Relaxed crystal structures

TmCoO3 (Pnma), relaxed in r2SCAN+rVV10:
{"group": "Pnma", "cell": {"a": 5.395, "b": 7.258, "c": 5.032}, "sites": [["Tm", "4c", 0.0768, 0.25, 0.4774], ["Co", "4a", 0, 0, 0], ["O", "4c", 0.4685, 0.25, 0.6073], ["O", "8d", 0.1965, 0.5528, 0.6887]]}
